Relaxed structures: amorphous SiO2/HfO2 with an oxide layer of 75% Mg and 25% Hg

Each slab has the added oxide between SiO2 below and HfO2 above. Learned potentials melted, quenched and relaxed it. DFT then relaxed only its middle, for up to 12 steps.

A slab (Hf24Hg2Mg6O104Si24), relaxed in r2SCAN:
160
Lattice="10.5 0 0 0 10.5 0 0 0 28" pbc="T T F"
O 0.493 5.216 5.036
O 2.573 7.153 5.224
O 10.473 7.84 5.479
O 10.097 2.412 5.64
Si 1.056 6.641 5.662
O 5.292 7.533 5.744
O 3.752 9.564 5.776
O 7.954 8.522 5.889
Si 0.107 3.94 6.028
O 7.368 5.939 6.104
Si 3.743 7.962 6.076
O 5.491 1.182 6.242
Si 6.806 7.455 6.359
Si 9.496 8.738 6.431
O 10.063 10.273 6.366
O 2.925 1.389 6.515
Si 4.159 0.345 6.668
Si 9.605 1.288 6.748
O 1.523 3.655 6.732
O 8.011 1.134 6.776
O 6.892 3.44 6.896
O 9.396 4.462 6.966
Si 7.82 4.749 7.129
Si 6.64 1.864 7.173
O 1.114 6.364 7.254
Si 2.595 2.684 7.406
O 3.295 7.754 7.64
O 3.906 3.559 7.725
O 6.683 7.696 7.971
O 9.544 8.254 7.992
O 10.08 1.79 8.242
O 5.128 5.672 8.193
O 4.412 10.347 8.204
Si 2.109 6.927 8.386
O 7.615 5.301 8.648
O 6.284 1.548 8.739
O 2.072 2.208 8.842
Si 4.027 4.717 8.846
Si 6.416 6.373 8.856
O 2.705 5.615 9.058
Si 10.241 7.652 9.324
O 1.333 7.998 9.315
Si 5.363 0.389 9.442
Si 0.552 2.135 9.45
O 10.34 6.039 9.581
O 10.399 3.508 9.99
O 6.222 9.605 9.991
O 4.269 4.168 10.361
O 6.122 6.931 10.351
O 9.362 8.249 10.514
O 0.419 1.086 10.642
Si 0.267 4.904 10.65
O 4.627 1.061 10.712
Si 6.11 8.4 11.07
O 1.763 4.702 11.227
Si 3.27 4.295 11.658
O 0.97 9.388 11.929
Si 0.193 0.258 12.004
O 9.896 5.268 11.981
Si 8.93 8.66 11.991
O 7.352 8.415 12.107
O 4.866 8.647 12.063
O 9.097 10.271 12.24
Hg 5.333 1.631 12.54
O 3.292 2.987 12.579
O 3.782 5.568 12.569
Si 10.319 6.208 13.213
O 1.394 6.705 13.197
O 9.549 7.684 13.167
O 0.509 1.122 13.333
Mg 2.438 1.464 13.542
Mg 1.808 8.89 13.528
Si 4.496 9.036 13.607
O 3.414 10.24 13.563
Si 2.906 6.284 13.731
Hg 7.306 0.503 14.011
O 3.495 7.772 14.015
O 5.768 2.464 14.464
O 9.871 5.603 14.595
O 5.739 9.19 14.615
Mg 10.04 0.38 14.999
O 2.796 5.389 15.034
O 0.788 9.194 15.122
O 8.564 1.956 15.239
O 2.402 2.355 15.177
Mg 3.875 3.655 15.165
Mg 9.523 3.783 15.227
Mg 9.627 7.947 15.272
O 8.416 9.617 15.297
Hf 6.913 2.388 16.538
O 5.542 4.051 16.565
O 8.14 4.16 16.606
O 8.183 7.291 16.583
Hf 6.885 9.043 16.625
O 6.09 0.496 16.748
O 0.354 3.863 16.698
O 5.665 7.331 16.727
O 2.983 0.308 16.777
O 0.342 0.616 16.791
O 0.318 7.297 16.804
O 2.834 7.514 16.8
O 2.902 3.935 17.024
Hf 1.725 9.202 17.014
Hf 1.881 2.115 17.054
Hf 1.852 5.711 17.08
Hf 6.97 5.731 17.165
O 8.463 2.082 18.01
O 8.48 9.332 18.053
Hf 4.486 0.393 18.229
Hf 9.614 3.918 18.279
Hf 4.319 7.521 18.289
Hf 9.539 7.457 18.295
Hf 9.618 0.492 18.362
Hf 4.393 3.903 18.358
O 3.324 2.083 18.546
O 5.844 2.328 18.583
O 8.463 5.708 18.578
O 3.261 5.762 18.557
O 3.285 9.223 18.596
O 5.823 9.155 18.613
O 0.527 5.612 18.715
O 0.497 9.186 18.694
O 0.467 2.243 18.783
O 5.787 5.633 18.761
O 4.659 0.446 20.393
O 9.909 0.443 20.389
O 9.911 3.945 20.385
O 4.659 3.95 20.395
O 4.658 7.446 20.396
O 9.908 7.444 20.386
O 1.939 0.443 20.593
O 7.189 0.443 20.579
O 1.94 3.942 20.59
O 7.189 3.943 20.581
O 1.939 7.445 20.591
O 7.186 7.441 20.587
Hf 0.826 2.192 20.875
Hf 6.074 2.192 20.871
Hf 0.827 5.693 20.871
Hf 6.072 5.69 20.878
Hf 0.825 9.192 20.874
Hf 6.074 9.193 20.873
Hf 3.413 0.443 21.981
Hf 8.66 0.44 21.971
Hf 3.412 3.942 21.982
Hf 8.662 3.94 21.97
Hf 3.412 7.443 21.983
Hf 8.663 7.439 21.972
O 4.709 2.196 22.347
O 9.957 2.195 22.345
O 9.958 5.69 22.342
O 9.958 9.189 22.346
O 2.266 2.193 22.407
O 7.516 2.19 22.394
O 2.266 5.693 22.402
O 4.709 5.693 22.357
O 7.516 5.689 22.4
O 2.268 9.193 22.406
O 4.711 9.195 22.352
O 7.517 9.194 22.395

A slab (Hf24Hg2Mg6O104Si24), relaxed in r2SCAN:
160
Lattice="10.5 0 0 0 10.5 0 0 0 28" pbc="T T F"
O 1.396 0.926 5.094
O 4.021 1.155 5.136
O 2.792 8.955 5.141
O 6.609 2.054 5.29
O 0.823 3.657 5.4
O 9.337 1.757 5.541
Si 2.76 0.124 5.554
O 4.261 6.503 5.591
O 4.731 3.863 5.664
Si 0.438 2.083 5.784
Si 5.057 2.26 5.822
O 1.676 6.366 5.989
Si 2.963 7.455 5.972
O 9.622 5.495 6.201
Si 7.914 2.068 6.295
Si 0.707 5.04 6.338
Si 5.08 5.308 6.389
O 6.716 5.609 6.402
O 8.079 3.522 6.999
Si 8.201 5.135 6.971
O 2.84 0.066 7.174
O 0.707 1.94 7.366
O 5.08 1.998 7.435
O 3.342 8.028 7.449
O 7.493 1.018 7.485
O 5.368 9.921 7.748
O 1.086 4.467 7.85
O 4.499 5.243 7.919
Si 3.788 9.513 7.942
Si 6.01 0.874 8.164
O 8.447 5.785 8.428
Si 0.792 3.009 8.569
O 2.439 3.097 9.026
Si 3.511 4.397 9.024
O 3.582 9.708 9.537
O 2.57 5.617 9.629
O 6.034 1.097 9.741
O 10.395 2.43 9.731
O 0.139 7.119 9.652
Si 9.271 6.127 9.794
O 4.631 3.714 9.993
O 10.31 4.888 10.222
Si 1.113 5.928 10.272
O 8.144 2.152 10.934
O 8.271 6.589 10.947
Si 3.465 10.305 11.028
O 3.464 1.428 11.092
Si 9.742 1.976 11.135
Si 6.758 1.389 11.16
O 10.144 0.407 11.297
Si 4.25 2.845 11.317
O 2.074 9.633 11.555
O 1.49 6.053 11.858
O 7.009 10.466 11.855
O 5.712 2.38 11.996
O 3.346 3.901 12.141
O 4.523 9.703 12.09
O 6.355 7.892 12.21
Si 7.329 6.546 12.322
Si 0.643 10.076 12.256
O 10.204 2.84 12.423
O 6.59 5.142 12.465
O 0.193 8.625 12.747
Si 6.034 9.411 12.654
Si 2.562 5.155 12.781
O 3.503 6.471 13.091
Mg 2.116 7.954 13.075
O 1.082 0.513 13.454
Mg 6.97 3.657 13.701
O 8.165 6.841 13.67
O 8.25 1.896 13.873
Si 9.621 2.836 13.97
O 1.841 4.615 14.094
Mg 9.409 8.218 14.089
O 6.193 9.821 14.209
O 2.958 2.17 14.454
O 8.973 4.215 14.464
Hg 4.826 5.807 14.467
Si 1.625 1.352 14.728
O 0.247 2.281 15.02
Hg 0.682 5.931 15.039
O 2.163 8.12 15.002
O 8.992 9.697 15.224
Hf 7.506 0.593 15.271
O 6.256 4.694 15.312
Mg 8.063 5.787 15.427
Mg 4.086 1.188 15.67
O 5.939 1.949 15.653
O 9.731 7.141 15.776
O 2.129 0.303 15.88
Hf 2.493 8.882 16.701
O 8.424 1.721 16.805
O 7.36 7.266 16.909
O 4.226 7.525 16.946
O 4.063 4.775 16.996
O 4.379 10.074 16.987
Hf 5.697 3.516 17.095
O 0.573 4.707 17.123
Hf 9.155 8.654 17.067
O 7.352 9.917 17.089
O 7.828 4.464 17.202
O 0.534 9.36 17.325
O 3.85 2.281 17.42
Mg 2.351 3.594 17.393
Hf 5.827 8.536 17.536
Hf 9.612 3.233 17.595
O 0.944 2.19 17.723
O 2.13 7.241 18.21
O 6.074 1.977 18.534
Hf 4.01 6.082 18.5
O 9.399 7.12 18.515
Hf 0.536 0.499 18.619
Hf 4.309 0.783 18.643
Hf 7.709 0.827 18.628
Hf 7.603 5.943 18.599
Hf 0.615 6.008 18.659
O 5.83 4.67 18.944
O 5.828 7.169 18.968
O 9.23 9.856 18.995
O 2.443 10.31 19.008
O 9.352 1.93 19.11
O 9.399 4.642 19.146
O 2.382 4.756 19.113
O 5.86 9.928 19.132
O 0.61 0.605 20.738
O 4.12 0.605 20.74
O 7.61 0.606 20.741
O 0.614 5.857 20.738
O 4.118 5.854 20.739
O 7.612 5.856 20.739
O 0.614 3.325 20.927
O 4.116 3.324 20.929
O 7.618 3.326 20.931
O 0.61 8.577 20.942
O 4.114 8.576 20.939
O 7.608 8.575 20.94
Hf 2.366 4.439 21.216
Hf 5.867 4.442 21.216
Hf 9.366 4.44 21.217
Hf 2.362 9.688 21.223
Hf 5.862 9.692 21.228
Hf 9.359 9.689 21.225
Hf 0.612 1.853 22.321
Hf 4.114 1.853 22.323
Hf 7.614 1.854 22.325
Hf 0.611 7.099 22.328
Hf 4.112 7.1 22.328
Hf 7.609 7.1 22.329
O 2.362 0.554 22.695
O 5.863 0.557 22.704
O 9.36 0.554 22.697
O 2.363 2.995 22.741
O 5.865 3 22.742
O 9.367 2.998 22.747
O 2.362 5.8 22.694
O 5.863 5.802 22.698
O 9.363 5.802 22.696
O 2.362 8.243 22.75
O 5.859 8.247 22.756
O 9.358 8.244 22.752

A slab (Hf24Hg2Mg6O104Si24), relaxed in r2SCAN:
160
Lattice="10.5 0 0 0 10.5 0 0 0 28" pbc="T T F"
O 1.267 0.123 5.13
O 0.49 7.967 5.234
O 6.557 0.323 5.324
O 2.345 2.781 5.302
O 3.813 0.568 5.442
O 9.202 10.196 5.37
O 9.549 5.747 5.622
O 5.148 8.707 5.731
Si 0.176 9.542 5.702
Si 2.338 1.19 5.759
O 1.743 5.409 5.787
O 7.135 4.186 5.948
O 4.388 4.452 6.015
Si 0.481 6.482 6.02
O 7.004 6.656 6.043
Si 5.132 10.328 5.987
Si 2.765 4.144 6.157
Si 8.097 5.47 6.323
Si 7.849 10.387 6.255
Si 6.256 7.944 6.662
Si 5.749 4.013 6.838
O 7.51 8.94 6.926
O 1.971 1.234 7.343
O 0.181 9.492 7.316
O 5.652 2.505 7.392
O 7.8 0.941 7.516
O 5.297 0.058 7.613
O 0.517 6.892 7.594
O 2.685 3.723 7.727
O 8.501 5.274 7.899
O 5.387 7.601 7.992
Si 6.307 1.23 8.164
O 5.978 4.854 8.229
Si 0.326 8.301 8.384
Si 2.272 2.344 8.472
Hg 9.568 1.792 8.869
Si 5.617 6.28 9.04
O 0.848 2.639 9.207
O 1.68 8.578 9.238
O 9.573 8.288 9.414
Si 8.314 5.239 9.49
O 3.339 1.962 9.593
O 6.526 1.263 9.712
O 8.083 3.688 9.946
O 7.066 6.264 9.894
O 4.347 6.186 10.01
O 9.663 5.838 10.164
Si 9.755 7.351 10.752
Si 1.71 9.015 10.825
O 0.913 10.369 11.045
Si 3.366 2.609 11.119
O 3.14 4.201 11.057
Si 6.063 1.353 11.298
O 9.733 2.45 11.45
O 3.225 9 11.419
O 4.9 2.401 11.524
Si 4.065 5.464 11.499
O 0.704 7.782 11.46
Si 8.329 3.25 11.578
O 5.676 7.818 11.748
O 5.57 10.392 11.684
O 7.338 2.017 12.004
O 8.743 7.488 11.979
O 2.379 1.901 12.122
O 5.483 5.099 12.135
Si 4.736 9.045 12.091
O 8.209 4.616 12.366
Hf 0.518 1.356 12.481
Hf 6.97 6.375 12.537
O 3.196 6.262 12.63
Mg 10.257 7.53 13.357
O 4.575 9.194 13.722
O 10.405 10.248 13.656
O 0.799 6 13.796
O 0.439 2.46 14.126
Si 2.398 6.089 14.055
O 6.599 7.37 14.281
O 7.578 6.271 14.467
Hg 4.851 2.29 14.72
Mg 0.362 4.322 14.811
O 2.664 4.722 14.911
O 2.714 7.55 14.864
O 9.377 8.156 14.907
Si 9.441 9.757 14.882
Si 3.478 9.065 14.958
O 7.993 10.482 14.971
O 2.628 10.411 15.097
Mg 6.391 9.142 15.203
Mg 0.993 1.085 15.418
O 4.5 8.766 16.206
O 9.741 5.03 16.33
Mg 8.712 6.827 16.268
O 10.175 10.232 16.277
O 1.836 2.194 16.834
O 9.596 2.256 16.938
O 7.072 2.193 17.004
Hf 2.877 4.105 16.983
O 1.717 5.85 17.024
O 7.176 9.266 16.996
O 7.29 5.657 17.078
Hf 8.325 0.544 17.187
O 4.277 5.63 17.208
O 2.028 9.124 17.245
Mg 2.935 0.435 17.351
Hf 8.335 3.897 17.352
Hf 3.062 7.385 17.385
O 4.277 3.116 17.909
O 9.873 7.498 17.927
O 4.68 0.355 18.161
Hf 5.742 2.068 18.537
Hf 0.47 2.183 18.484
Hf 0.325 5.76 18.457
Hf 5.902 5.883 18.466
Hf 0.454 9.193 18.456
Hf 5.853 9.195 18.495
O 9.729 0.353 18.665
O 4.537 7.643 18.676
O 1.742 3.977 18.809
O 9.656 4.049 18.828
O 7.107 0.433 18.98
O 1.733 0.552 18.969
O 6.842 3.968 18.951
O 1.727 7.381 19.028
O 7.017 7.48 19.031
O 0.597 2.219 20.613
O 5.844 2.225 20.618
O 0.589 5.723 20.616
O 5.841 5.719 20.603
O 0.591 9.213 20.618
O 5.844 9.214 20.611
O 3.121 2.217 20.811
O 8.37 2.221 20.806
O 3.115 5.718 20.805
O 8.368 5.721 20.815
O 3.119 9.217 20.806
O 8.369 9.222 20.819
Hf 2.006 0.467 21.097
Hf 7.257 0.471 21.102
Hf 2.005 3.968 21.096
Hf 7.254 3.971 21.096
Hf 2.001 7.468 21.1
Hf 7.256 7.47 21.096
Hf 4.59 2.218 22.201
Hf 9.841 2.221 22.195
Hf 4.591 5.718 22.188
Hf 9.839 5.72 22.203
Hf 4.59 9.215 22.193
Hf 9.842 9.219 22.205
O 0.634 0.47 22.568
O 3.443 0.466 22.624
O 5.883 0.468 22.569
O 8.694 0.477 22.63
O 0.634 3.971 22.568
O 3.443 3.969 22.622
O 5.884 3.975 22.568
O 8.692 3.969 22.625
O 0.633 7.471 22.578
O 3.443 7.468 22.62
O 5.883 7.465 22.564
O 8.691 7.471 22.63

A slab (Hf24Hg2Mg6O104Si24), relaxed in r2SCAN:
160
Lattice="10.5 0 0 0 10.5 0 0 0 29" pbc="T T F"
O 7.506 3.908 5.483
O 5.923 6.235 5.673
O 10.264 2.8 5.761
Si 6.281 4.722 6.245
Si 8.931 3.667 6.269
O 4.933 3.802 6.316
O 3.517 6.931 6.302
O 5.306 8.948 6.315
O 1.143 0.468 6.391
O 2.437 2.69 6.397
Si 5.055 7.336 6.539
O 4.754 1.205 6.609
O 9.44 5.187 6.579
Si 0.943 2.064 6.676
O 1.452 8.335 6.797
Si 3.985 2.627 6.946
O 1.377 5.684 7.122
Si 2.263 7.018 7.305
Si 4.836 10.209 7.274
Si 1.723 9.815 7.376
O 8.547 2.899 7.652
O 6.855 5.044 7.734
O 3.308 9.922 7.701
Si 10.419 5.594 7.801
O 5.298 7.05 8.126
O 0.447 2.175 8.246
O 3.798 2.827 8.55
O 10.167 6.987 8.577
O 5.816 10.239 8.579
Si 6.586 6.3 8.718
Si 9.658 3 8.831
O 7.691 7.498 8.783
O 1.031 9.946 8.797
O 2.628 7.058 8.886
O 10.247 4.505 8.983
Si 9.04 7.364 9.639
Si 6.293 0.487 9.952
O 7.898 0.472 10.121
O 5.702 2.014 10.09
Si 4.071 2.309 10.056
O 6.321 5.777 10.232
O 9.414 8.804 10.178
Si 0.395 9.466 10.203
O 9.293 2.581 10.312
O 3.469 0.832 10.495
Si 2.671 7.468 10.473
O 8.826 6.228 10.77
O 1.301 8.296 10.856
O 3.759 8.618 10.864
O 0.015 0.34 10.989
Si 9.105 1.124 10.971
O 3.459 3.469 10.967
O 5.712 10.172 11.227
O 2.9 6.106 11.314
Si 7.415 5.739 11.425
Si 4.091 10.107 11.421
Si 3.219 4.666 12.078
O 7.467 4.323 12.162
O 8.706 1.528 12.475
O 7.136 6.883 12.604
O 1.866 4.328 12.957
O 4.492 4.632 13.019
O 3.707 10.378 12.961
Mg 9.005 3.69 13.275
Mg 6.067 3.74 13.504
Mg 7.728 8.745 13.476
O 2.045 1.815 13.644
O 9.607 9.034 13.569
O 6.963 10.439 13.845
Si 8.06 1.084 13.917
O 9.018 5.625 13.906
Si 7.55 6.264 14.115
Si 3.108 0.736 14.234
Si 1.552 3.283 14.191
O 7.546 2.568 14.412
O 10.464 3.326 14.479
O 6.438 5.254 14.681
O 9.272 0.811 14.978
Hf 0.134 9.584 15.043
O 4.262 1.473 15.12
O 7.371 7.528 15.084
O 2.188 10.15 15.073
Hg 10.224 5.893 15.536
O 1.129 7.859 15.466
O 4.709 8.227 15.521
O 2.329 3.598 15.591
Hg 5.781 10.096 15.938
Hf 5.603 6.448 16.147
Mg 4.076 3.113 16.366
Hf 2.815 8.367 16.362
Hf 8.747 2.24 16.47
O 8.132 4.076 16.78
O 7.179 0.993 16.941
O 5.275 4.567 17.019
O 3.601 6.523 16.988
O 10.085 9.647 16.991
O 0.116 1.938 17.235
Mg 1.334 3.597 17.316
O 0.626 5.493 17.3
O 3.717 9.944 17.39
O 6.836 6.49 17.692
O 3.165 3.536 18.285
O 1.878 8.352 18.331
Hf 6.965 4.261 18.401
O 6.968 9.303 18.615
O 8.429 2.399 18.7
Hf 3.618 5.496 18.725
Hf 0.002 9.19 18.775
O 5.892 2.598 18.869
Hf 7.003 0.815 18.974
O 9.491 7.564 18.965
Hf 10.422 5.73 19.112
Hf 10.308 1.865 19.234
O 0.38 3.662 19.152
O 4.712 7.841 19.224
Hf 3.462 9.408 19.206
Hf 6.702 7.569 19.318
Mg 4.109 2.277 19.554
O 1.551 0.128 19.67
O 9.015 0.121 19.678
O 5 0.295 19.736
O 8.489 5.184 19.651
O 5.374 5.279 19.686
O 1.88 5.689 19.729
O 3.47 6.771 21.349
O 6.968 6.775 21.348
O 3.472 1.523 21.365
O 6.972 1.527 21.365
O 10.473 1.522 21.366
O 10.474 6.771 21.352
O 3.471 4.241 21.549
O 10.475 4.241 21.547
O 6.973 4.246 21.552
O 3.471 9.496 21.556
O 6.973 9.5 21.559
O 10.471 9.496 21.556
Hf 1.722 0.11 21.848
Hf 5.222 0.11 21.847
Hf 8.723 0.111 21.849
Hf 1.724 5.358 21.831
Hf 5.221 5.357 21.83
Hf 8.725 5.358 21.828
Hf 3.472 2.773 22.947
Hf 6.973 2.775 22.947
Hf 10.474 2.775 22.946
Hf 3.471 8.017 22.938
Hf 6.971 8.018 22.938
Hf 10.471 8.019 22.939
O 1.725 1.476 23.323
O 5.223 1.476 23.322
O 8.723 1.478 23.324
O 1.725 6.722 23.307
O 5.22 6.721 23.306
O 8.72 6.723 23.302
O 1.722 3.92 23.365
O 5.221 3.919 23.363
O 8.725 3.92 23.361
O 1.72 9.163 23.369
O 5.22 9.162 23.367
O 8.722 9.164 23.371

A slab (Hf24Hg2Mg6O104Si24), relaxed in r2SCAN:
160
Lattice="10.5 0 0 0 10.5 0 0 0 28" pbc="T T F"
O 0.204 5.249 5.043
O 2.096 7.242 5.176
O 9.776 2.42 5.297
O 7.091 1.838 5.443
O 10 7.893 5.398
O 7.37 8.236 5.381
O 4.869 7.239 5.512
O 8.949 10.359 5.506
Si 0.604 6.722 5.663
Si 8.625 1.405 5.929
Si 10.411 3.842 5.879
O 4.255 3.054 6.048
Si 3.409 7.758 6.021
Si 8.78 8.806 5.979
O 3.461 9.398 6.045
Si 6.324 7.329 6.233
Si 5.748 2.313 6.33
O 7.015 5.874 6.423
O 1.421 3.504 6.462
O 9.135 4.276 6.792
O 5.224 0.851 6.852
O 2.651 1.291 7.038
Si 2.862 2.906 6.969
Si 3.783 0.12 7.076
O 6.499 3.457 7.202
Si 7.624 4.631 7.246
O 0.657 6.54 7.28
O 3.221 7.095 7.499
O 8.755 1.414 7.572
O 8.639 8.682 7.628
O 6.136 8.044 7.697
Si 1.826 6.92 8.322
O 3.176 3.6 8.428
O 3.758 9.966 8.537
Si 7.291 8.768 8.587
O 7.843 4.937 8.81
O 1.547 8.464 8.814
O 7.026 10.352 8.835
Si 8.199 0.954 9.016
O 5.544 3.748 9.636
O 2.088 6.05 9.638
Si 2.579 9.474 9.568
O 7.708 2.302 9.72
Si 3.953 3.47 9.872
Si 7.183 3.833 9.903
O 9.231 0.138 9.988
O 1.717 0.267 10.029
O 7.815 8.276 10.044
O 3.418 2.109 10.562
Mg 3.77 6.769 10.814
O 3.355 8.704 10.789
Si 8.837 9.316 10.866
O 3.558 4.62 11.04
Hg 0.703 4.997 11.034
Si 1.995 1.446 11.129
O 0.879 2.646 11.227
O 7.84 4.261 11.315
O 10.16 8.481 11.296
O 5.553 5.996 11.661
O 5.501 3.265 12.125
Si 4.756 4.704 12.247
O 8.073 9.81 12.206
O 9.715 6.106 12.365
O 2.195 0.655 12.526
Hg 9.435 3.037 12.532
Mg 7.62 5.823 12.458
Mg 3.606 9.682 12.549
Si 10.328 7.602 12.675
O 4.97 0.495 12.999
O 1.405 7.483 13.015
Si 5.083 2.103 13.212
O 7.041 7.596 13.253
O 4.167 5.278 13.639
Si 7.931 8.91 13.577
O 3.872 7.983 13.699
O 3.769 2.793 13.832
O 9.458 8.337 13.829
O 6.361 2.074 14.225
O 6.825 5.086 14.194
Mg 2.404 1.537 14.266
Hf 5.545 6.695 14.36
Si 2.382 7.623 14.358
O 9.255 3.406 14.507
O 7.226 9.688 14.756
O 1.497 3.003 15.196
Mg 3.339 4.392 15.227
O 2.292 6.284 15.247
O 1.952 8.942 15.177
Hf 5.674 0.304 15.354
O 3.63 0.644 15.456
Hf 6.976 3.526 15.571
Si 10.398 3.189 15.673
O 5.564 6.873 16.22
O 5.253 3.987 16.362
O 6.651 1.478 16.614
O 10.119 1.883 16.551
O 4.918 9.487 16.709
O 0.215 4.377 16.789
Hf 2.853 9.743 16.759
O 8.056 4.321 16.996
O 0.006 7.553 17.059
O 2.89 4.665 17.277
O 1.702 0.712 17.436
Hf 1.643 6.469 17.362
Hf 1.954 2.773 17.508
Mg 7.23 6.01 17.534
O 3.066 7.904 17.713
O 7.373 7.937 17.741
Hf 5.419 8.055 18.147
O 8.617 10.177 18.139
Hf 10.224 0.822 18.427
Hf 4.687 4.107 18.421
Hf 7.099 1.02 18.529
O 3.506 2.532 18.52
Hf 9.308 8.094 18.516
Hf 9.527 4.301 18.559
O 8.672 2.292 18.777
O 5.655 5.993 18.816
O 8.721 6.078 18.819
O 6.043 2.719 19.002
O 0.664 2.753 18.976
O 0.821 5.796 18.989
O 0.417 9.504 19.021
O 6.019 9.77 19.039
O 4.638 0.845 20.63
O 9.889 0.847 20.629
O 4.638 4.346 20.632
O 9.889 4.345 20.626
O 4.638 7.844 20.628
O 9.887 7.851 20.628
O 1.917 0.85 20.823
O 7.167 0.843 20.829
O 1.917 4.349 20.825
O 7.165 4.342 20.825
O 7.166 7.847 20.827
O 1.916 7.851 20.82
Hf 0.803 2.599 21.111
Hf 6.051 2.592 21.115
Hf 0.802 6.1 21.109
Hf 6.052 6.094 21.113
Hf 0.799 9.6 21.109
Hf 6.052 9.595 21.114
Hf 3.386 0.847 22.215
Hf 8.639 0.844 22.217
Hf 3.388 4.347 22.216
Hf 8.639 4.344 22.212
Hf 3.386 7.848 22.212
Hf 8.639 7.847 22.214
O 2.241 2.599 22.64
O 4.683 2.595 22.588
O 7.492 2.595 22.642
O 9.934 2.598 22.585
O 2.242 6.1 22.635
O 4.684 6.099 22.588
O 7.494 6.094 22.637
O 9.935 6.099 22.582
O 2.235 9.599 22.639
O 4.677 9.595 22.582
O 7.487 9.596 22.647
O 9.93 9.6 22.584

A slab (Hf24Hg2Mg6O104Si24), relaxed in r2SCAN:
160
Lattice="10.5 0 0 0 10.5 0 0 0 28" pbc="T T F"
O 7.592 0.254 5.087
O 5.003 0.852 5.077
O 8.409 8.034 5.092
O 10.147 10.115 5.313
O 2.281 0.068 5.363
O 4.732 4.597 5.527
O 7.334 5.437 5.464
O 6.743 2.852 5.632
Si 8.635 9.6 5.614
Si 6.46 1.243 5.747
O 3.147 2.494 5.83
O 2.041 4.934 5.8
Si 3.574 0.929 5.875
O 9.927 5.965 5.897
Si 8.407 6.592 5.923
Si 6.264 4.363 6.082
Si 3.355 4.049 6.215
Si 0.918 10.482 6.261
Si 0.693 5.272 6.668
O 0.814 1.424 6.984
O 8.428 9.501 7.224
O 6.341 0.931 7.34
O 0.218 3.897 7.333
O 3.861 0.274 7.351
O 7.872 6.981 7.415
O 5.873 8.886 7.531
O 0.94 9.397 7.465
O 6.105 4.55 7.714
O 3.555 4.084 7.841
O 1.153 6.205 7.896
Si 7.405 8.448 7.919
Si 5.293 10.36 7.992
Si 0.314 2.493 8.074
O 9.287 2.164 8.467
Si 4.897 4.13 8.755
Si 1.223 9.5 9.097
O 5.217 2.63 9.211
O 1.21 2.471 9.433
Si 1.026 6.523 9.475
O 7.443 8.617 9.537
O 5.404 10.484 9.566
O 0.211 0.089 9.708
O 0.74 8.087 9.675
O 2.688 9.924 9.792
O 5.081 7.413 9.934
Si 8.613 2.34 9.988
O 4.692 4.932 10.116
Si 5.622 1.461 10.214
O 8.343 3.905 10.183
O 10.28 5.733 10.155
O 7.546 6.235 10.185
O 2.486 6.303 10.164
O 7.232 1.588 10.427
Si 6.633 7.537 10.429
Si 0.652 1.401 10.557
Si 4.033 6.33 10.596
Si 8.794 5.349 10.726
O 9.742 1.949 11.121
Si 3.165 0.193 11.205
O 4.367 1.35 11.261
O 1.804 1.027 11.616
O 6.581 7.779 12.058
O 4.193 6.521 12.183
O 8.709 5.443 12.331
O 3.62 9.65 12.321
Si 5.413 7.075 13.121
Mg 8.32 7.223 13.128
Mg 7.378 4.321 13.331
O 9.867 8.388 13.396
O 6.265 2.737 13.509
O 1.926 2.948 13.717
Hg 4.166 2.584 13.796
O 6.201 5.843 13.759
O 1.56 5.717 13.969
Si 3.786 9.475 13.981
O 4.865 8.22 14.098
Hf 0.936 7.573 14.285
O 2.331 8.901 14.373
Hg 0.901 1.466 14.702
O 4.213 0.295 14.77
Si 1.835 4.308 14.751
O 7.577 0.275 14.862
O 7.759 7.63 14.917
O 8.061 3.982 15.17
Hf 8.816 9.302 15.218
Hf 7.086 2.145 15.316
O 3.367 4.215 15.323
Mg 7.042 5.925 15.637
O 10.289 0.187 15.695
O 0.533 4.019 15.672
O 10.469 7.748 15.918
O 5.615 2.443 16.559
Mg 4.385 0.543 16.896
O 5.646 5.571 16.977
O 8.269 2.158 17.07
Hf 9.527 3.952 17.08
O 3.13 2.169 17.172
O 3.088 5.822 17.238
O 8.29 5.792 17.178
O 3.625 9.161 17.202
Hf 4.177 4.015 17.284
O 8.596 9.14 17.259
Mg 4.417 7.335 17.513
Mg 9.74 0.748 17.678
Hf 9.71 7.263 17.736
O 0.168 2.608 18.012
O 0.14 5.42 18.02
O 6.045 0.352 18.218
O 0.969 0.176 18.339
O 6.093 7.609 18.522
O 0.893 7.759 18.627
Hf 1.929 1.982 18.721
Hf 6.993 2.172 18.707
Hf 6.895 5.612 18.704
Hf 2.341 9.274 18.699
O 5.731 3.839 18.826
Hf 1.937 5.905 18.793
Hf 7.181 9.28 18.775
O 2.913 3.984 19.086
O 8.31 3.959 19.062
O 3.31 0.493 19.299
O 8.415 0.543 19.255
O 3.312 7.426 19.286
O 8.482 7.462 19.3
O 2.014 2.222 20.865
O 7.263 2.225 20.876
O 2.012 5.726 20.87
O 7.259 5.728 20.882
O 2.01 9.217 20.865
O 7.257 9.221 20.878
O 4.543 2.221 21.067
O 9.79 2.223 21.071
O 4.542 5.721 21.063
O 9.788 5.723 21.07
O 4.539 9.219 21.072
O 9.786 9.219 21.074
Hf 3.43 0.47 21.349
Hf 3.428 3.971 21.348
Hf 8.678 0.471 21.36
Hf 8.676 3.972 21.363
Hf 3.425 7.469 21.351
Hf 8.672 7.471 21.365
Hf 0.768 2.219 22.454
Hf 6.013 2.22 22.46
Hf 0.763 5.72 22.456
Hf 6.007 5.72 22.463
Hf 0.766 9.217 22.455
Hf 6.011 9.219 22.463
O 2.061 0.467 22.819
O 7.308 0.473 22.831
O 2.061 3.966 22.823
O 7.307 3.968 22.837
O 2.061 7.473 22.829
O 7.308 7.475 22.843
O 4.866 0.472 22.883
O 10.121 0.471 22.883
O 4.864 3.973 22.88
O 10.12 3.973 22.885
O 4.864 7.467 22.883
O 10.119 7.468 22.887
